Relaxed structures from a DFT study of HNEt2 adsorbed on bare NiSi(010), in the setting Pnma, whose b is the shortest axis

They can include metastable forms and reference structures, such as a clean host or a free molecule. Learned potentials proposed many of the starting structures, and made any amorphous part.

A slab (C4H11NNi40Si40), relaxed in r2SCAN+rVV10 with the first 32 atoms held:
96
Lattice="10.1792 0 0 0 11.0949 0 0 0 28" pbc="T T F"
Si 4.181 0.468 5
Si 9.271 0.468 5
Si 1.636 2.305 5
Si 6.726 2.305 5
Ni 5.048 3.819 5
Ni 10.138 3.819 5
Ni 2.503 4.502 5
Ni 7.593 4.502 5
Si 4.181 6.016 5
Si 9.271 6.016 5
Si 1.636 7.853 5
Si 6.726 7.853 5
Ni 5.048 9.367 5
Ni 10.138 9.367 5
Ni 2.503 10.049 5
Ni 7.593 10.049 5
Ni 2.586 1.046 6.674
Ni 7.676 1.046 6.674
Ni 0.041 1.728 6.674
Ni 5.131 1.728 6.674
Si 3.453 3.242 6.674
Si 8.543 3.242 6.674
Si 0.908 5.079 6.674
Si 5.998 5.079 6.674
Ni 2.586 6.593 6.674
Ni 7.676 6.593 6.674
Ni 0.041 7.276 6.674
Ni 5.131 7.276 6.674
Si 3.453 8.79 6.674
Si 8.543 8.79 6.674
Si 0.908 10.627 6.674
Si 5.998 10.627 6.674
Si 4.182 5.852 8.207
Si 9.266 5.863 8.201
Si 1.635 8.021 8.197
Si 6.726 8.009 8.204
Ni 7.558 4.409 8.343
Ni 5.018 9.455 8.343
Ni 10.103 9.466 8.346
Si 4.174 0.559 8.419
Si 9.259 0.571 8.434
Si 1.613 2.206 8.413
Si 6.709 2.205 8.421
Ni 5.029 3.724 8.372
Ni 10.116 3.728 8.385
Ni 2.474 4.391 8.394
Ni 2.483 10.145 8.376
Ni 7.574 10.139 8.372
Ni 2.589 6.623 9.632
Ni 7.675 6.613 9.649
Ni 0.037 7.276 9.639
Ni 5.133 7.253 9.649
Si 5.983 5.149 9.918
Si 0.875 5.186 9.903
Si 3.443 8.718 9.919
Si 8.518 8.725 9.926
Ni 2.541 1.077 10.204
Ni 7.627 1.09 10.234
Ni 5.092 1.664 10.239
Si 3.471 3.276 10.2
Si 8.553 3.304 10.162
Si 0.925 10.544 10.17
Si 6.019 10.537 10.168
Ni 10.175 1.671 10.278
Ni 2.451 4.925 11.484
Ni 7.566 4.927 11.527
Ni 5.011 8.907 11.549
Ni 10.098 8.927 11.549
Si 9.208 0.014 11.646
Ni 4.98 4.17 11.597
Ni 10.05 4.202 11.583
Si 4.258 6.39 11.591
Si 9.347 6.433 11.598
Si 1.735 7.465 11.598
Si 6.821 7.457 11.605
Ni 2.428 9.686 11.602
Ni 7.509 9.685 11.616
Si 4.142 11.084 11.646
Si 1.558 2.733 11.66
Si 6.683 2.739 11.662
H 2.033 0.986 13.218
H 3.908 2.351 13.348
N 1.862 1.978 13.437
H 10.006 1.629 13.727
H 0.183 4.122 13.962
C 3.109 2.493 14.081
H 2.986 3.57 14.209
C 0.65 2.035 14.321
C 0.319 3.429 14.802
H 3.508 0.704 15.225
H 0.818 1.351 15.156
C 3.455 1.785 15.374
H 9.56 3.397 15.356
H 1.088 3.842 15.456
H 4.438 2.122 15.706
H 2.743 1.996 16.173

A slab (C4H11NNi40Si40), relaxed in r2SCAN+rVV10 with the first 32 atoms held:
96
Lattice="10.1792 0 0 0 11.0949 0 0 0 28" pbc="T T F"
Si 4.181 0.468 5
Si 9.271 0.468 5
Si 1.636 2.305 5
Si 6.726 2.305 5
Ni 5.048 3.819 5
Ni 10.138 3.819 5
Ni 2.503 4.502 5
Ni 7.593 4.502 5
Si 4.181 6.016 5
Si 9.271 6.016 5
Si 1.636 7.853 5
Si 6.726 7.853 5
Ni 5.048 9.367 5
Ni 10.138 9.367 5
Ni 2.503 10.049 5
Ni 7.593 10.049 5
Ni 2.586 1.046 6.674
Ni 7.676 1.046 6.674
Ni 0.041 1.728 6.674
Ni 5.131 1.728 6.674
Si 3.453 3.242 6.674
Si 8.543 3.242 6.674
Si 0.908 5.079 6.674
Si 5.998 5.079 6.674
Ni 2.586 6.593 6.674
Ni 7.676 6.593 6.674
Ni 0.041 7.276 6.674
Ni 5.131 7.276 6.674
Si 3.453 8.79 6.674
Si 8.543 8.79 6.674
Si 0.908 10.627 6.674
Si 5.998 10.627 6.674
Si 4.181 5.849 8.202
Si 9.265 5.855 8.195
Si 1.635 8.028 8.193
Si 6.726 8.013 8.2
Ni 7.557 4.403 8.344
Ni 5.016 9.458 8.338
Si 4.173 0.563 8.422
Si 9.259 0.578 8.441
Si 1.616 2.203 8.416
Si 6.706 2.203 8.422
Ni 5.026 3.723 8.376
Ni 10.116 3.721 8.391
Ni 2.473 4.393 8.386
Ni 10.102 9.472 8.358
Ni 2.485 10.148 8.365
Ni 7.572 10.144 8.384
Ni 2.588 6.631 9.621
Ni 7.675 6.607 9.638
Ni 0.037 7.27 9.629
Ni 5.131 7.255 9.634
Si 0.877 5.184 9.897
Si 5.981 5.152 9.915
Si 3.446 8.73 9.916
Si 8.511 8.71 9.919
Ni 2.549 1.075 10.2
Ni 7.612 1.092 10.243
Ni 5.084 1.665 10.246
Si 3.463 3.28 10.196
Si 8.555 3.301 10.167
Si 0.957 10.542 10.176
Si 5.985 10.54 10.171
Ni 0.003 1.67 10.292
Ni 7.568 4.93 11.524
Ni 2.452 4.953 11.477
Ni 10.101 8.924 11.523
Ni 4.972 4.177 11.592
Ni 10.064 4.189 11.581
Si 4.264 6.407 11.581
Si 9.364 6.415 11.596
Si 6.82 7.444 11.598
Si 1.732 7.454 11.594
Ni 5.005 8.892 11.557
Ni 2.443 9.671 11.615
Ni 7.491 9.678 11.598
Si 9.188 11.087 11.585
Si 1.588 2.741 11.681
Si 6.668 2.747 11.66
Si 4.159 11.091 11.715
H 3.017 1.56 13.188
H 1.005 0.413 13.36
N 2.187 2.128 13.438
H 3.357 3.825 13.728
H 9.673 2.428 13.822
C 1.241 1.179 14.105
C 2.659 3.231 14.328
H 1.804 3.875 14.537
C 10.166 1.854 14.614
H 1.78 0.676 14.911
H 9.464 1.089 14.95
H 4.131 2.021 15.349
H 0.187 2.521 15.453
C 3.333 2.727 15.588
H 3.782 3.573 16.109
H 2.635 2.245 16.273

A slab (C4H11NNi40Si40), relaxed in r2SCAN+rVV10 with the first 32 atoms held:
96
Lattice="10.1792 0 0 0 11.0949 0 0 0 28" pbc="T T F"
Si 4.181 0.468 5
Si 9.271 0.468 5
Si 1.636 2.305 5
Si 6.726 2.305 5
Ni 5.048 3.819 5
Ni 10.138 3.819 5
Ni 2.503 4.502 5
Ni 7.593 4.502 5
Si 4.181 6.016 5
Si 9.271 6.016 5
Si 1.636 7.853 5
Si 6.726 7.853 5
Ni 5.048 9.367 5
Ni 10.138 9.367 5
Ni 2.503 10.049 5
Ni 7.593 10.049 5
Ni 2.586 1.046 6.674
Ni 7.676 1.046 6.674
Ni 0.041 1.728 6.674
Ni 5.131 1.728 6.674
Si 3.453 3.242 6.674
Si 8.543 3.242 6.674
Si 0.908 5.079 6.674
Si 5.998 5.079 6.674
Ni 2.586 6.593 6.674
Ni 7.676 6.593 6.674
Ni 0.041 7.276 6.674
Ni 5.131 7.276 6.674
Si 3.453 8.79 6.674
Si 8.543 8.79 6.674
Si 0.908 10.627 6.674
Si 5.998 10.627 6.674
Si 4.182 0.307 8.209
Si 9.266 0.319 8.203
Si 1.635 2.47 8.2
Si 6.727 2.459 8.206
Ni 5.018 3.905 8.342
Ni 10.104 3.917 8.348
Ni 7.558 9.959 8.34
Ni 2.483 4.596 8.376
Ni 7.574 4.591 8.372
Si 4.174 6.105 8.418
Si 9.259 6.119 8.435
Si 1.614 7.754 8.413
Si 6.708 7.755 8.419
Ni 5.028 9.274 8.371
Ni 10.116 9.277 8.386
Ni 2.475 9.941 8.392
Ni 2.59 1.075 9.64
Ni 0.037 1.728 9.648
Ni 7.676 1.066 9.655
Ni 5.134 1.706 9.654
Si 3.443 3.172 9.921
Si 8.517 3.178 9.927
Si 0.877 10.734 9.902
Si 5.984 10.696 9.92
Si 0.925 5 10.169
Si 6.017 4.99 10.166
Ni 2.543 6.626 10.205
Ni 7.625 6.637 10.231
Ni 5.091 7.213 10.237
Si 3.472 8.827 10.197
Si 8.547 8.849 10.155
Ni 10.177 7.221 10.278
Ni 10.098 3.39 11.546
Ni 2.446 10.471 11.49
Ni 7.566 10.47 11.529
Si 4.258 0.841 11.593
Si 9.353 0.873 11.608
Si 1.73 1.922 11.601
Si 6.826 1.917 11.608
Ni 5.012 3.363 11.551
Ni 2.427 4.142 11.602
Ni 7.511 4.147 11.614
Si 4.141 5.539 11.644
Si 9.208 5.575 11.646
Ni 4.98 9.716 11.596
Ni 10.048 9.739 11.57
Si 1.564 8.278 11.661
Si 6.682 8.284 11.663
H 1.963 6.543 13.288
H 3.913 7.878 13.304
N 1.856 7.553 13.452
H 10.007 8.081 13.683
C 3.133 8.047 14.053
H 3.022 9.129 14.162
C 0.656 7.778 14.333
H 0.051 5.71 14.445
H 0.89 8.627 14.976
C 0.268 6.543 15.12
H 3.571 6.29 15.233
C 3.509 7.373 15.355
H 9.538 6.747 15.687
H 4.495 7.731 15.657
H 1.046 6.232 15.816
H 2.811 7.602 16.161

A slab (C4H11NNi40Si40), relaxed in r2SCAN+rVV10 with the first 32 atoms held:
96
Lattice="10.1792 0 0 0 11.0949 0 0 0 28" pbc="T T F"
Si 4.181 0.468 5
Si 9.271 0.468 5
Si 1.636 2.305 5
Si 6.726 2.305 5
Ni 5.048 3.819 5
Ni 10.138 3.819 5
Ni 2.503 4.502 5
Ni 7.593 4.502 5
Si 4.181 6.016 5
Si 9.271 6.016 5
Si 1.636 7.853 5
Si 6.726 7.853 5
Ni 5.048 9.367 5
Ni 10.138 9.367 5
Ni 2.503 10.049 5
Ni 7.593 10.049 5
Ni 2.586 1.046 6.674
Ni 7.676 1.046 6.674
Ni 0.041 1.728 6.674
Ni 5.131 1.728 6.674
Si 3.453 3.242 6.674
Si 8.543 3.242 6.674
Si 0.908 5.079 6.674
Si 5.998 5.079 6.674
Ni 2.586 6.593 6.674
Ni 7.676 6.593 6.674
Ni 0.041 7.276 6.674
Ni 5.131 7.276 6.674
Si 3.453 8.79 6.674
Si 8.543 8.79 6.674
Si 0.908 10.627 6.674
Si 5.998 10.627 6.674
Si 4.188 5.847 8.187
Si 9.264 5.849 8.191
Si 1.634 8.031 8.192
Si 6.714 8.021 8.2
Ni 2.471 4.41 8.338
Si 4.163 0.57 8.408
Si 9.269 0.568 8.419
Si 1.619 2.217 8.402
Si 6.715 2.205 8.419
Ni 5.032 3.723 8.372
Ni 10.112 3.724 8.373
Ni 7.559 4.402 8.358
Ni 4.999 9.477 8.399
Ni 10.115 9.478 8.39
Ni 2.481 10.146 8.38
Ni 7.58 10.146 8.362
Ni 2.58 6.606 9.593
Ni 7.67 6.611 9.634
Ni 0.037 7.25 9.62
Ni 5.103 7.263 9.626
Si 0.886 5.15 9.909
Si 5.969 5.164 9.915
Si 8.506 8.702 9.907
Si 3.352 8.717 10.006
Ni 2.547 1.14 10.209
Ni 7.643 1.103 10.235
Ni 0.01 1.664 10.24
Ni 5.082 1.67 10.229
Si 3.497 3.345 10.164
Si 8.58 3.317 10.182
Si 6.087 10.543 10.181
Si 1.075 10.49 10.265
Ni 7.55 4.942 11.528
Ni 2.475 4.978 11.527
Si 1.667 7.349 11.539
Ni 5.044 8.916 11.497
Ni 10.099 8.901 11.503
Si 4.078 11.012 11.46
Si 1.586 2.801 11.594
Si 6.673 2.756 11.634
Ni 4.981 4.19 11.613
Ni 10.06 4.212 11.616
Si 4.302 6.414 11.593
Si 9.337 6.427 11.593
Si 6.825 7.431 11.614
Ni 7.538 9.65 11.638
Si 9.233 11.078 11.565
Ni 2.442 9.537 11.932
H 1.107 0.666 13.472
H 3.602 1.12 13.649
N 2.009 9.931 13.93
H 1.112 9.447 13.963
H 3.019 7.305 14.098
C 1.711 0.25 14.284
C 2.938 1.105 14.52
H 2.627 2.136 14.699
H 3.918 9.541 14.704
C 2.883 9.293 14.948
C 2.696 7.794 15.017
H 1.089 0.257 15.19
H 1.649 7.531 15.193
H 3.518 0.772 15.38
H 3.288 7.387 15.838
H 2.653 9.735 15.926

A slab (C4H11NNi40Si40), relaxed in rev-vdW-DF2 with the first 32 atoms held:
96
Lattice="10.2708 0 0 0 11.1947 0 0 0 28.252" pbc="T T F"
Si 4.219 0.472 5.045
Si 9.354 0.472 5.045
Si 1.651 2.326 5.045
Si 6.787 2.326 5.045
Ni 5.093 3.853 5.045
Ni 10.229 3.853 5.045
Ni 2.526 4.543 5.045
Ni 7.661 4.543 5.045
Si 4.219 6.07 5.045
Si 9.354 6.07 5.045
Si 1.651 7.924 5.045
Si 6.787 7.924 5.045
Ni 5.093 9.451 5.045
Ni 10.229 9.451 5.045
Ni 2.526 10.139 5.045
Ni 7.661 10.139 5.045
Ni 2.609 1.055 6.734
Ni 7.745 1.055 6.734
Ni 0.041 1.744 6.734
Ni 5.177 1.744 6.734
Si 3.484 3.271 6.734
Si 8.62 3.271 6.734
Si 0.916 5.125 6.734
Si 6.052 5.125 6.734
Ni 2.609 6.652 6.734
Ni 7.745 6.652 6.734
Ni 0.041 7.341 6.734
Ni 5.177 7.341 6.734
Si 3.484 8.869 6.734
Si 8.62 8.869 6.734
Si 0.916 10.723 6.734
Si 6.052 10.723 6.734
Si 4.208 5.925 8.294
Si 9.338 5.937 8.288
Si 1.639 8.071 8.284
Si 6.776 8.061 8.291
Ni 5.072 3.769 8.437
Ni 7.628 4.455 8.412
Ni 5.064 9.535 8.414
Ni 10.196 9.546 8.418
Ni 2.503 10.225 8.445
Ni 7.64 10.22 8.437
Si 4.196 0.56 8.486
Si 9.328 0.573 8.501
Si 1.612 2.23 8.48
Si 6.754 2.231 8.486
Ni 10.204 3.773 8.453
Ni 2.497 4.435 8.464
Ni 2.611 6.687 9.76
Ni 7.742 6.679 9.773
Ni 0.035 7.338 9.762
Ni 5.178 7.312 9.773
Si 0.892 5.224 9.989
Si 6.05 5.184 10.002
Si 3.484 8.806 10.005
Si 8.604 8.816 10.01
Si 8.63 3.332 10.236
Si 0.934 10.644 10.246
Si 6.08 10.637 10.24
Ni 2.563 1.088 10.276
Ni 7.696 1.099 10.3
Ni 5.14 1.684 10.305
Si 3.509 3.304 10.273
Ni 10.265 1.689 10.35
Ni 2.475 4.927 11.589
Ni 7.635 4.927 11.632
Ni 5.06 9.036 11.649
Si 4.185 0.029 11.737
Si 9.286 0.053 11.75
Si 1.569 2.732 11.75
Ni 5.037 4.173 11.687
Ni 10.144 4.213 11.673
Si 4.301 6.395 11.714
Si 9.432 6.445 11.723
Si 1.753 7.589 11.722
Si 6.885 7.574 11.729
Ni 10.189 9.051 11.653
Ni 2.46 9.812 11.693
Ni 7.584 9.804 11.708
Si 6.746 2.721 11.773
H 2.074 0.953 13.301
H 3.927 2.378 13.441
N 1.883 1.947 13.543
H 10.121 1.532 13.828
H 0.116 4.043 14.059
C 3.126 2.479 14.191
H 2.979 3.558 14.349
C 0.666 1.968 14.428
C 0.286 3.356 14.908
H 3.602 0.666 15.288
H 0.851 1.285 15.27
C 3.509 1.748 15.467
H 9.617 3.292 15.474
H 1.05 3.805 15.559
H 4.489 2.116 15.803
H 2.792 1.912 16.284

A slab (C4H11NNi40Si40), relaxed in vdW-DF2 with the first 32 atoms held:
96
Lattice="10.5823 0 0 0 11.5342 0 0 0 29.1088" pbc="T T F"
Si 4.347 0.486 5.198
Si 9.638 0.486 5.198
Si 1.701 2.396 5.198
Si 6.992 2.396 5.198
Ni 5.248 3.97 5.198
Ni 10.54 3.97 5.198
Ni 2.602 4.68 5.198
Ni 7.894 4.68 5.198
Si 4.347 6.254 5.198
Si 9.638 6.254 5.198
Si 1.701 8.164 5.198
Si 6.992 8.164 5.198
Ni 5.248 9.738 5.198
Ni 10.54 9.738 5.198
Ni 2.602 10.447 5.198
Ni 7.894 10.447 5.198
Ni 2.688 1.087 6.938
Ni 7.98 1.087 6.938
Ni 0.043 1.796 6.938
Ni 5.334 1.796 6.938
Si 3.59 3.37 6.938
Si 8.881 3.37 6.938
Si 0.944 5.28 6.938
Si 6.236 5.28 6.938
Ni 2.688 6.854 6.938
Ni 7.98 6.854 6.938
Ni 0.043 7.564 6.938
Ni 5.334 7.564 6.938
Si 3.59 9.138 6.938
Si 8.881 9.138 6.938
Si 0.944 11.048 6.938
Si 6.236 11.048 6.938
Si 6.96 2.406 8.646
Ni 7.893 4.643 8.647
Si 4.311 6.212 8.633
Si 9.6 6.228 8.63
Si 1.665 8.203 8.629
Si 6.958 8.204 8.625
Si 4.303 0.478 8.656
Si 9.617 0.491 8.679
Si 1.656 2.388 8.672
Ni 5.252 3.983 8.65
Ni 10.544 3.987 8.677
Ni 2.606 4.622 8.71
Ni 5.248 9.773 8.657
Ni 10.543 9.786 8.664
Ni 2.603 10.433 8.673
Ni 7.901 10.434 8.658
Si 0.925 5.383 10.349
Ni 2.66 6.908 10.337
Ni 7.947 6.907 10.321
Ni 0.005 7.547 10.332
Ni 5.308 7.503 10.333
Ni 7.943 1.136 10.397
Ni 5.317 1.729 10.395
Si 3.644 3.307 10.431
Si 8.878 3.323 10.396
Si 6.264 5.325 10.363
Si 3.615 9.073 10.37
Si 8.889 9.099 10.375
Si 0.965 11.075 10.428
Si 6.272 11.066 10.402
Ni 2.643 1.149 10.468
Ni 0.005 1.731 10.508
Ni 2.567 4.721 11.826
Ni 5.25 4.031 11.92
Ni 10.467 4.09 11.877
Ni 7.877 4.688 11.91
Ni 5.248 9.683 11.907
Ni 10.508 9.722 11.937
Ni 2.586 10.371 11.918
Ni 7.845 10.357 11.947
Si 4.356 0.263 12.002
Si 9.554 0.302 12.068
Si 6.982 2.537 12.107
Si 1.621 2.627 12.079
Si 4.338 6.167 12.053
Si 9.598 6.231 12.089
Si 1.691 8.246 12.065
Si 6.998 8.197 12.075
H 2.018 0.873 13.819
H 3.936 2.28 13.92
N 1.87 1.874 14.007
H 10.386 1.601 14.323
H 0.25 4.095 14.611
C 3.144 2.386 14.662
H 3.012 3.454 14.835
C 0.643 1.969 14.914
C 0.352 3.38 15.43
H 0.79 1.272 15.742
H 3.615 0.559 15.75
C 3.53 1.633 15.94
H 9.987 3.36 15.973
H 1.123 3.742 16.114
H 4.506 1.99 16.274
H 2.819 1.79 16.752
